Relaxed structures from a DFT study of an extra C atom in amorphous Ti42Si8N50

They can include metastable forms, forms that only their symmetry keeps from distorting, and reference structures, such as a clean host or a free molecule. Many lattices were held, and may come from another functional. Learned potentials proposed many of the starting structures, and made any amorphous part.

A cell of the glass after its guest was taken out (60 N, 10 Si and 50 Ti atoms), relaxed in r2SCAN:
120
Lattice="11.0318 0.0463 0.2321 0.0464 11.0283 -0.0141 0.2326 -0.0146 11.0968" pbc="T T T"
N 0.056 0.946 0.029
Ti 2.108 1.389 0.281
N 4.405 1.499 0.488
N 0.822 9.047 0.45
Ti 2.805 9.478 0.558
Ti 6.626 1.528 0.951
Ti 6.225 5.191 1.086
N 8.574 2.072 1.296
Si 8.755 5.947 1.325
N 2.195 6.392 1.251
Ti 10.63 2.624 1.471
N 9.379 7.639 1.498
N 1.593 3.003 1.558
Ti 2.856 4.376 1.575
Si 5.805 8.318 1.591
Ti 0.276 10.705 1.734
N 2.323 0.084 1.877
N 4.16 8.909 1.873
N 9.221 10.376 1.902
N 5.433 6.612 2.128
Ti 0.777 7.898 2.161
Ti 4.257 0.662 2.391
Ti 3.516 7.116 2.443
Si 8.707 8.858 2.529
N 6.279 0.935 2.739
N 5.963 3.978 2.684
N 6.945 8.811 2.871
Ti 8.765 0.995 2.995
Ti 1.74 1.744 3.066
Si 9.709 4.864 3.126
N 0.523 9.448 3.249
N 10.741 1.386 3.296
N 3.294 5.109 3.447
Ti 2.661 9.587 3.423
N 3.743 2.077 3.592
Ti 5.264 5.313 3.84
N 2.592 7.724 4.002
N 4.36 10.387 3.975
Ti 5.671 2.58 4.074
N 8.979 8.171 4.179
Ti 6.306 10.683 4.212
Si 8.155 3.569 4.261
Si 10.214 6.801 4.4
Si 7.231 7.943 4.383
Ti 0.568 10.957 4.533
N 8.189 0.196 4.638
Ti 1.924 5.967 4.592
N 6.459 6.531 4.921
Ti 2.968 3.416 4.958
N 0.926 4.258 4.982
N 1.678 1.639 5.227
Ti 3.485 0.609 5.296
N 5.014 4.034 5.502
N 2.007 9.934 5.509
N 5.713 1.027 5.627
Ti 10.908 2.718 5.613
N 6.807 9.132 5.6
N 8.879 3.373 5.881
Ti 8.742 9.874 5.937
Ti 7.692 1.59 6.025
Ti 2.909 8.283 6.139
N 10.323 0.107 6.176
Ti 6.966 4.78 6.225
N 2.324 6.364 6.466
Si 9.843 6.84 6.751
Ti 6.224 7.553 6.779
Ti 1.126 4.57 6.921
Ti 4.043 5.267 6.901
Ti 4.936 2.464 6.985
N 8.173 6.416 6.995
Ti 0.621 9.772 6.989
Ti 5.806 10.452 7.021
N 2.935 3.558 7.098
N 9.983 8.573 7.073
N 4.564 8.736 7.082
N 3.701 0.713 7.337
Ti 1.935 1.764 7.358
N 7.922 10.863 7.5
N 6.928 2.804 7.615
N 11.047 2.85 7.598
N 5.782 5.748 7.7
N 10.866 5.944 7.841
Ti 8.999 3.238 7.851
Ti 9.754 0.609 7.989
N 1.917 8.717 8.073
N 0.713 0.332 8.223
Ti 1.603 6.834 8.314
Ti 8.798 8.918 8.682
Ti 3.685 9.583 8.722
N 6.803 8.247 8.815
Ti 7.735 6.395 8.909
Ti 7.128 1.022 8.966
Ti 6.401 4.144 9.049
N 5.485 10.781 8.98
Ti 3.013 3.959 9.119
N 8.487 4.573 9.248
Ti 4.024 1.161 9.315
N 4.764 3.033 9.278
N 3.202 6.04 9.278
Ti 5.027 6.924 9.318
Ti 0.232 2.257 9.433
N 9.12 1.823 9.495
N 2.213 2.231 9.477
N 9.279 7.255 9.612
Ti 10.32 5.411 9.777
N 9.959 9.868 9.87
Ti 0.888 10.388 9.936
N 2.857 10.783 10.144
N 0.735 6.595 10.18
N 4.348 8.563 10.2
Ti 6.228 9.468 10.209
N 6.161 5.849 10.316
Si 2.167 5.845 10.746
Ti 8.706 3.281 10.762
N 7.275 0.07 10.863
N 10.638 3.774 10.918
Ti 10.453 8.085 10.89
N 6.65 3.287 11.026
Ti 9.285 0.372 11.1
Si 4.885 3.129 11.101

A cell of the glass after its guest was taken out (60 N, 10 Si and 50 Ti atoms), relaxed in r2SCAN:
120
Lattice="11.0318 0.0463 0.2321 0.0464 11.0283 -0.0141 0.2326 -0.0146 11.0968" pbc="T T T"
N 0.043 0.977 0.054
Ti 2.103 1.417 0.304
N 4.402 1.525 0.515
N 0.825 9.068 0.458
Ti 2.802 9.511 0.557
Ti 6.608 1.56 0.982
Ti 6.18 5.236 1.014
N 2.188 6.407 1.227
N 8.559 2.09 1.309
Si 8.712 5.953 1.328
Ti 10.604 2.649 1.499
N 9.389 7.63 1.483
N 1.578 3.018 1.58
Ti 2.838 4.395 1.565
Si 5.808 8.329 1.579
Ti 0.273 10.729 1.759
N 2.32 0.096 1.895
N 4.164 8.933 1.872
N 9.225 10.385 1.899
N 5.411 6.625 2.112
Ti 0.784 7.91 2.163
Ti 4.26 0.643 2.403
Ti 3.51 7.128 2.421
Si 8.72 8.861 2.503
N 5.912 3.973 2.633
N 6.28 0.916 2.767
N 6.972 8.776 2.839
Ti 8.738 0.99 3.023
Ti 1.744 1.754 3.079
Si 9.675 4.874 3.118
N 10.728 1.4 3.333
N 0.542 9.454 3.259
N 3.266 5.099 3.425
Ti 2.676 9.576 3.434
N 3.743 2.062 3.596
Ti 5.249 5.311 3.802
Ti 5.66 2.591 4.027
N 2.586 7.712 3.987
N 4.361 10.373 4.017
Si 8.161 3.521 4.236
N 9.026 8.185 4.154
Si 7.282 7.906 4.328
Ti 6.266 10.69 4.318
Si 10.223 6.789 4.395
Ti 0.625 10.952 4.548
Ti 1.905 5.959 4.571
N 8.174 0.197 4.663
N 6.556 6.456 4.83
Ti 2.974 3.403 4.956
N 0.908 4.233 4.966
N 1.692 1.633 5.24
Ti 3.517 0.595 5.367
N 5.004 4.019 5.48
N 2.054 9.916 5.528
N 5.686 1.049 5.644
Ti 10.876 2.688 5.583
N 6.863 9.056 5.567
N 8.837 3.351 5.872
Ti 8.83 9.865 5.9
Ti 7.634 1.558 6.066
Ti 2.949 8.225 6.142
N 10.365 0.103 6.157
Ti 6.94 4.695 6.186
N 2.283 6.346 6.451
Si 9.827 6.825 6.747
Ti 6.307 7.371 6.671
Ti 1.096 4.557 6.905
Ti 4.019 5.273 6.88
Ti 4.897 2.469 6.973
N 8.159 6.416 7.005
Ti 0.655 9.773 7.005
N 2.917 3.579 7.106
N 10.026 8.551 7.076
N 4.606 8.473 7.212
N 3.605 0.806 7.393
Ti 1.884 1.797 7.374
Ti 6.255 9.895 7.357
N 8.054 10.856 7.525
N 6.894 2.765 7.633
N 10.995 2.814 7.585
N 5.783 5.664 7.688
Ti 8.978 3.265 7.84
N 10.833 5.924 7.84
Ti 9.82 0.685 7.957
N 1.951 8.701 8.042
N 0.741 0.315 8.228
Ti 1.572 6.835 8.287
N 6.842 8.393 8.704
Ti 8.866 8.964 8.667
Ti 3.699 9.627 8.666
Ti 7.707 6.43 8.945
N 5.471 10.852 8.934
Ti 7.174 1.018 8.966
Ti 6.384 4.152 9.032
Ti 2.971 3.975 9.136
N 8.458 4.603 9.241
Ti 4.965 7.004 9.192
Ti 3.99 1.182 9.335
N 4.73 3.062 9.276
N 3.193 6.065 9.251
N 9.115 1.846 9.505
N 2.177 2.261 9.496
N 9.257 7.283 9.631
Ti 11.228 2.349 9.704
Ti 10.302 5.426 9.775
N 9.988 9.883 9.904
Ti 0.873 10.432 9.976
N 0.723 6.618 10.161
N 4.358 8.619 10.171
Ti 6.204 9.515 10.221
N 2.844 10.807 10.153
N 6.137 5.962 10.265
Si 2.154 5.866 10.724
Ti 8.679 3.319 10.775
N 7.249 0.103 10.882
N 10.615 3.806 10.948
Ti 10.461 8.104 10.894
N 6.63 3.332 11.023
Ti 9.27 0.397 11.12
Si 4.867 3.148 11.097

A cell of the glass (60 N, 10 Si and 50 Ti atoms), relaxed in r2SCAN:
120
Lattice="10.9199 -0.0631 -0.1661 -0.0587 11.1016 -0.22 -0.1709 -0.229 10.987" pbc="T T T"
Ti 4.495 0.03 -0.052
N 7.623 5.731 0.013
N 8.044 8.727 0.026
Ti 1.055 6.602 0.147
Ti 0.672 3.635 0.166
Ti 9.374 10.222 0.366
N 6.561 0.429 0.559
N 10.158 6.679 0.675
N 4.297 9.418 0.83
Ti 6.373 9.533 0.883
N 0.318 9.967 0.947
Ti 3.327 5.069 0.96
N 9.703 3.718 1.132
Ti 7.52 3.883 1.063
Ti 2.088 0.071 1.236
Ti 5.924 5.957 1.203
Ti 8.348 7.16 1.199
N 4.946 3.542 1.349
N 9.502 0.801 1.419
N 2.143 7.863 1.387
N 1.348 5.086 1.56
N 3.916 0.85 1.733
Ti 3.037 2.564 1.721
N 6.365 7.775 1.93
Ti 4.135 7.816 1.972
Ti 5.742 1.555 2.052
N 1.286 1.721 2.117
Si 9.388 2.344 2.103
Ti 10.456 5.291 2.211
Si 1.016 8.871 2.17
N 7.701 2.294 2.51
N 6.873 4.896 2.628
N 4.096 5.884 2.662
Ti 8.05 0.128 2.777
Ti 4.138 10.419 2.795
N 6.123 10.696 2.839
Ti 0.089 0.368 2.968
N 1.876 10.19 2.978
N 9.345 6.873 3.249
Ti 5.075 4.172 3.288
N 9.273 9.981 3.287
Ti 2.204 5.154 3.39
Si 10.136 8.466 3.527
N 3.084 3.373 3.568
N 10.084 2.07 3.669
Ti 6.339 8.808 3.688
N 4.31 8.6 3.758
N 5.655 2.348 4.045
Ti 7.783 5.798 4.04
Ti 1.218 2.601 4.129
Si 7.44 2.589 4.28
N 0.392 4.586 4.262
Ti 4.388 6.71 4.546
N 6.447 7.048 4.647
Si 2.105 10.665 4.644
N 3.776 0.205 4.863
N 2.258 6.355 4.897
Ti 5.832 0.546 4.984
N 0.729 0.502 5.132
Ti 10.537 6.333 5.073
Ti 9.453 0.684 5.204
Ti 9.798 3.513 5.187
Ti 4.069 2.728 5.446
N 4.794 4.643 5.57
N 6.356 9.783 5.61
Ti 4.264 9.399 5.676
N 2.168 2.827 5.934
N 2.142 9.454 5.905
Si 6.58 4.466 5.974
Ti 1.446 4.618 6.147
Ti -0.019 9.432 6.264
Ti 2.298 7.418 6.4
N 9.073 10.206 6.387
N 4.359 7.53 6.464
Ti 6.335 7.648 6.467
N 5.325 1.74 6.69
N 10.46 4.921 6.663
N 0.241 7.653 6.713
N 9.811 1.989 6.754
Ti 0.976 1.562 6.898
Si 7.42 10.248 6.926
Ti 7.737 2.377 7.087
Ti 8.547 5.443 7.244
Ti 4.439 5.703 7.262
N 6.521 5.815 7.372
N 2.276 5.787 7.583
N 4.445 10.219 7.634
N 2.702 1.058 7.814
N 0.468 10.615 7.843
Si 4.44 0.884 7.862
Ti 2.376 10.264 7.862
N 6.878 8.934 8.061
Ti 9.695 0.365 8.21
N 7.552 0.59 8.156
Ti 10.345 3.381 8.204
Ti 0.253 6.417 8.302
N 8.459 3.952 8.543
N 9.211 6.682 8.665
Si 5.275 9.218 8.864
N 4.512 4.621 8.964
Ti 2.39 4.599 9.18
N 4.418 7.732 9.208
Ti 8.389 8.364 9.185
Ti 6.634 4.72 9.302
N 9.396 10.01 9.437
N 4.721 1.283 9.52
N 0.194 1.923 9.535
N 0.936 7.852 9.649
Ti 0.459 9.678 9.749
Ti 2.045 1.448 9.753
N 0.316 4.841 9.753
Ti 6.653 1.103 9.892
Si 4.499 6.197 10.037
N 2.324 10.452 9.985
Ti 9.266 5.28 10.114
N 6.699 2.95 10.288
Ti 4.653 3.123 10.349
N 2.795 6.071 10.406
Ti 2.805 8.319 10.445
N 2.529 3.138 10.76

A cell of the glass with one added C atom (1 C, 60 N, 10 Si and 50 Ti atoms), relaxed in r2SCAN:
121
Lattice="10.9199 -0.0631 -0.1661 -0.0587 11.1016 -0.22 -0.1709 -0.229 10.987" pbc="T T T"
N 7.635 5.779 0.003
N 8.04 8.754 0.029
Ti 1.081 6.562 0.136
Ti 0.62 3.603 0.16
Ti 9.362 10.256 0.317
N 6.605 0.405 0.562
N 10.183 6.688 0.653
N 4.318 9.395 0.836
Ti 3.328 5.023 0.938
N 0.29 9.942 0.924
Ti 6.404 9.516 0.977
Ti 7.677 3.978 1.111
Ti 2.1 0.011 1.206
N 9.745 3.678 1.151
Ti 5.963 5.976 1.206
Ti 8.399 7.191 1.189
N 4.801 3.484 1.323
N 2.148 7.861 1.366
N 9.491 0.789 1.464
N 1.362 5.054 1.545
N 3.907 0.82 1.68
Ti 2.959 2.508 1.653
Ti 5.714 1.588 1.997
N 6.406 7.719 2.01
Ti 4.149 7.782 1.968
N 1.248 1.667 2.11
Si 1.01 8.861 2.145
Si 9.403 2.328 2.152
Ti 10.439 5.308 2.178
N 7.715 2.328 2.563
N 6.763 4.829 2.618
N 4.048 5.871 2.654
Ti 8.05 0.105 2.785
Ti 4.153 10.391 2.78
N 6.142 10.618 2.847
Ti 0.102 0.346 2.97
N 1.88 10.169 2.962
Ti 4.902 4.114 3.175
N 9.404 6.941 3.273
Ti 2.151 5.197 3.369
N 9.278 10.041 3.388
N 3.025 3.357 3.505
Si 10.163 8.538 3.556
N 10.085 2.064 3.715
N 4.283 8.566 3.758
Ti 6.318 8.737 3.757
Ti 7.921 5.719 3.861
N 5.594 2.348 4.005
Ti 1.25 2.613 4.105
Si 7.343 2.498 4.29
N 0.426 4.511 4.258
Ti 4.197 6.694 4.586
Si 2.115 10.652 4.623
N 3.788 0.186 4.843
N 6.462 6.7 4.795
N 2.09 6.434 4.894
Ti 10.8 6.422 4.945
Ti 5.846 0.489 4.958
N 0.746 0.5 5.109
Ti 9.461 0.675 5.225
Ti 9.839 3.58 5.196
C 7.729 4.024 5.369
Ti 4.125 2.751 5.474
N 4.689 4.706 5.544
N 6.397 9.778 5.643
Ti 4.271 9.421 5.665
Si 6.334 5.147 5.78
N 2.219 2.824 5.877
N 2.142 9.495 5.939
Ti 1.452 4.622 6.195
Ti 0.029 9.504 6.333
N 9.12 10.235 6.418
Ti 2.262 7.476 6.462
N 4.307 7.585 6.475
Ti 6.26 7.763 6.464
N 10.498 4.945 6.642
N 5.4 1.791 6.673
N 0.217 7.703 6.737
Ti 1.06 1.571 6.845
N 9.884 1.997 6.758
Ti 7.821 2.372 6.985
Si 7.479 10.278 6.971
Ti 8.578 5.335 7.179
Ti 4.343 5.832 7.439
N 6.517 5.837 7.37
N 2.272 5.82 7.614
N 4.502 10.24 7.626
N 2.797 1.11 7.831
Si 4.529 0.917 7.863
Ti 2.48 10.31 7.864
N 0.566 10.833 7.947
N 6.902 8.953 8.092
N 7.608 0.645 8.172
Ti 10.36 3.351 8.249
Ti 9.786 0.478 8.341
Ti 0.242 6.403 8.277
N 8.427 3.924 8.5
N 9.184 6.662 8.606
Si 5.285 9.19 8.872
N 4.498 4.538 8.982
N 4.44 7.651 9.142
Ti 2.368 4.515 9.157
Ti 8.399 8.337 9.188
Ti 6.615 4.707 9.339
N 9.43 9.967 9.396
N 4.892 1.244 9.508
Ti 1.662 1.302 9.631
N 10.721 1.887 9.615
N 0.973 7.803 9.633
N 0.288 4.831 9.749
Ti 0.478 9.618 9.733
Ti 6.774 1.158 9.947
N 2.358 10.398 9.978
Ti 9.252 5.331 10.074
Si 4.505 6.173 10.091
Ti 4.611 3.045 10.322
N 6.692 2.995 10.419
N 2.796 6.021 10.391
Ti 2.82 8.284 10.44
N 2.447 3.001 10.664
Ti 4.376 -0.238 10.893

A cell of the glass after its guest was taken out (60 N, 10 Si and 50 Ti atoms), relaxed in r2SCAN:
120
Lattice="10.9199 -0.0631 -0.1661 -0.0587 11.1016 -0.22 -0.1709 -0.229 10.987" pbc="T T T"
N 7.624 5.78 -0.008
N 8.027 8.741 0.037
Ti 0.615 3.61 0.127
Ti 1.079 6.561 0.14
Ti 9.405 10.192 0.346
N 6.572 0.402 0.577
N 10.182 6.692 0.666
N 4.291 9.418 0.853
N 0.337 9.921 0.934
Ti 3.337 5.046 0.953
Ti 6.381 9.516 0.96
N 9.759 3.671 1.128
Ti 7.693 3.97 1.082
Ti 2.118 0.008 1.212
Ti 5.949 5.966 1.208
Ti 8.383 7.171 1.207
N 4.797 3.501 1.338
N 9.522 0.752 1.419
N 2.159 7.834 1.379
N 1.367 5.036 1.547
N 3.91 0.844 1.695
Ti 2.953 2.533 1.68
Ti 5.718 1.614 2.004
N 6.375 7.728 1.996
Ti 4.148 7.796 1.987
N 1.253 1.655 2.128
Si 9.428 2.295 2.093
Ti 10.446 5.291 2.179
Si 1.035 8.844 2.167
N 7.722 2.28 2.436
N 6.794 4.822 2.607
N 4.05 5.876 2.666
Ti 8.051 0.106 2.761
Ti 4.164 10.414 2.803
N 6.151 10.624 2.846
Ti 0.113 0.326 2.984
N 1.895 10.164 2.981
Ti 4.952 4.143 3.222
N 9.378 6.912 3.282
N 9.272 10.005 3.333
Ti 2.154 5.171 3.384
N 3.05 3.345 3.549
Si 10.158 8.51 3.546
N 10.066 2.024 3.683
N 4.282 8.591 3.768
Ti 6.313 8.735 3.755
Ti 7.929 5.649 3.898
N 5.688 2.379 4.025
Ti 1.23 2.592 4.121
Si 7.47 2.606 4.165
N 0.397 4.494 4.263
Ti 4.214 6.711 4.586
Si 2.129 10.672 4.636
N 6.448 6.792 4.78
N 3.806 0.222 4.86
N 2.08 6.419 4.896
Ti 5.923 0.534 4.956
Ti 10.762 6.385 4.962
N 0.749 0.507 5.112
Ti 9.758 3.554 5.147
Ti 9.352 0.692 5.245
Ti 4.121 2.754 5.453
N 4.701 4.726 5.574
N 6.389 9.761 5.634
Si 6.379 5.219 5.746
Ti 4.273 9.435 5.667
N 2.212 2.828 5.91
N 2.148 9.5 5.94
Ti 1.425 4.608 6.191
Ti 0.023 9.498 6.317
Ti 2.252 7.472 6.45
N 9.131 10.21 6.423
N 4.286 7.588 6.484
Ti 6.238 7.767 6.477
N 10.456 4.935 6.635
N 5.458 1.82 6.7
N 0.206 7.696 6.729
Ti 1.045 1.573 6.84
N 9.836 1.985 6.755
Si 7.482 10.29 6.936
Ti 7.703 2.218 7.036
Ti 8.549 5.402 7.222
Ti 4.333 5.79 7.375
N 6.51 5.881 7.385
N 2.26 5.809 7.604
N 4.511 10.261 7.627
N 2.797 1.122 7.825
Si 4.534 0.939 7.865
Ti 2.484 10.317 7.861
N 0.571 10.825 7.942
N 6.906 8.97 8.084
N 7.629 0.615 8.224
Ti 10.309 3.357 8.218
Ti 9.791 0.46 8.345
Ti 0.25 6.4 8.278
N 8.377 3.933 8.474
N 9.196 6.678 8.613
Si 5.294 9.211 8.877
N 4.499 4.555 8.971
Ti 2.367 4.522 9.156
N 4.453 7.679 9.174
Ti 8.384 8.346 9.197
Ti 6.622 4.687 9.336
N 9.443 9.949 9.42
N 4.882 1.258 9.517
Ti 1.678 1.303 9.638
N 10.736 1.893 9.588
N 0.983 7.798 9.63
N 0.282 4.835 9.736
Ti 0.494 9.614 9.732
Ti 6.758 1.149 9.982
N 2.365 10.405 9.979
Ti 9.249 5.336 10.08
Si 4.503 6.167 10.069
Ti 4.609 3.059 10.339
N 6.692 2.987 10.426
N 2.794 6.024 10.382
Ti 2.831 8.282 10.447
N 2.443 3.008 10.668
Ti 4.368 -0.216 10.902

A cell of the glass after its guest was taken out (60 N, 10 Si and 50 Ti atoms), relaxed in r2SCAN:
120
Lattice="10.9199 -0.0631 -0.1661 -0.0587 11.1016 -0.22 -0.1709 -0.229 10.987" pbc="T T T"
Ti 4.455 0.095 -0.056
N 7.962 8.709 -0.074
N 7.666 5.77 0.043
Ti 0.654 3.648 0.138
Ti 1.046 6.599 0.161
Ti 9.365 10.098 0.466
N 6.538 0.423 0.563
N 10.162 6.694 0.721
Ti 6.254 9.533 0.708
N 4.189 9.463 0.838
Ti 3.347 5.076 0.959
N 0.344 9.941 0.985
N 9.749 3.627 1.146
Ti 7.659 3.915 1.068
Ti 2.124 0.015 1.243
Ti 5.98 5.995 1.173
Ti 8.404 7.307 1.336
N 4.858 3.507 1.363
N 2.118 7.825 1.422
N 9.516 0.684 1.525
N 1.363 5.054 1.556
Ti 2.998 2.554 1.709
N 3.921 0.864 1.766
N 6.257 7.805 1.822
Ti 5.745 1.581 2.044
Ti 4.074 7.825 1.996
Si 9.414 2.264 2.142
N 1.285 1.667 2.187
Ti 10.475 5.234 2.235
Si 1.004 8.847 2.225
N 7.722 2.273 2.505
N 6.84 4.867 2.582
N 8.661 9.224 2.64
N 4.109 5.897 2.653
Ti 8.041 0.02 2.803
Ti 4.152 10.415 2.832
N 6.099 10.715 2.822
Ti 0.152 0.359 3.031
N 1.884 10.161 3.028
Ti 5.054 4.168 3.256
N 9.445 6.692 3.317
Ti 2.221 5.156 3.39
Si 10.001 8.41 3.468
Ti 6.5 8.804 3.526
N 3.073 3.373 3.578
N 10.117 2.101 3.714
N 4.327 8.61 3.758
N 5.672 2.363 4.037
Ti 7.788 5.715 4.035
Ti 1.233 2.6 4.176
Si 7.448 2.676 4.246
N 0.421 4.605 4.29
Ti 4.436 6.73 4.527
N 6.519 7.071 4.586
Si 2.13 10.676 4.675
N 3.8 0.221 4.88
N 2.304 6.356 4.894
Ti 5.876 0.563 4.99
Ti 10.507 6.312 5.113
N 0.747 0.515 5.172
Ti 9.819 3.523 5.215
Ti 9.406 0.763 5.266
Ti 4.094 2.738 5.456
N 4.798 4.653 5.582
Ti 4.313 9.405 5.646
N 6.363 9.799 5.59
N 2.165 9.464 5.92
N 2.202 2.848 5.977
Si 6.575 4.477 5.987
Ti 1.483 4.628 6.152
Ti -0.05 9.477 6.201
Ti 2.311 7.437 6.381
N 4.393 7.549 6.443
Ti 6.383 7.677 6.401
N 9.07 10.253 6.376
N 5.349 1.747 6.697
N 10.468 4.94 6.677
N 0.253 7.688 6.678
N 9.815 2.029 6.775
Ti 0.985 1.579 6.923
Si 7.417 10.3 6.907
Ti 7.725 2.383 7.097
Ti 8.529 5.476 7.258
Ti 4.458 5.74 7.267
N 6.533 5.842 7.367
N 2.291 5.823 7.585
N 4.446 10.226 7.652
N 2.71 1.064 7.832
N 0.461 10.624 7.839
Si 4.451 0.89 7.865
Ti 2.37 10.275 7.872
N 6.881 8.962 8.02
N 7.56 0.613 8.187
Ti 10.332 3.43 8.208
Ti 9.715 0.386 8.275
Ti 0.266 6.445 8.277
N 8.458 3.991 8.575
N 9.225 6.736 8.65
Si 5.295 9.213 8.844
N 4.514 4.628 8.958
Ti 8.386 8.423 9.148
Ti 2.389 4.619 9.174
N 4.435 7.736 9.216
Ti 6.644 4.736 9.35
N 4.749 1.306 9.513
N 0.163 1.936 9.532
N 9.399 10.05 9.495
N 0.936 7.862 9.66
Ti 2.021 1.444 9.771
N 0.306 4.875 9.756
Ti 0.445 9.68 9.78
Ti 6.667 1.131 9.92
Si 4.512 6.187 10.034
N 2.315 10.441 9.98
Ti 9.257 5.37 10.103
N 6.706 2.975 10.362
Ti 4.638 3.13 10.355
N 2.8 6.084 10.408
Ti 2.801 8.303 10.444
N 2.511 3.149 10.741
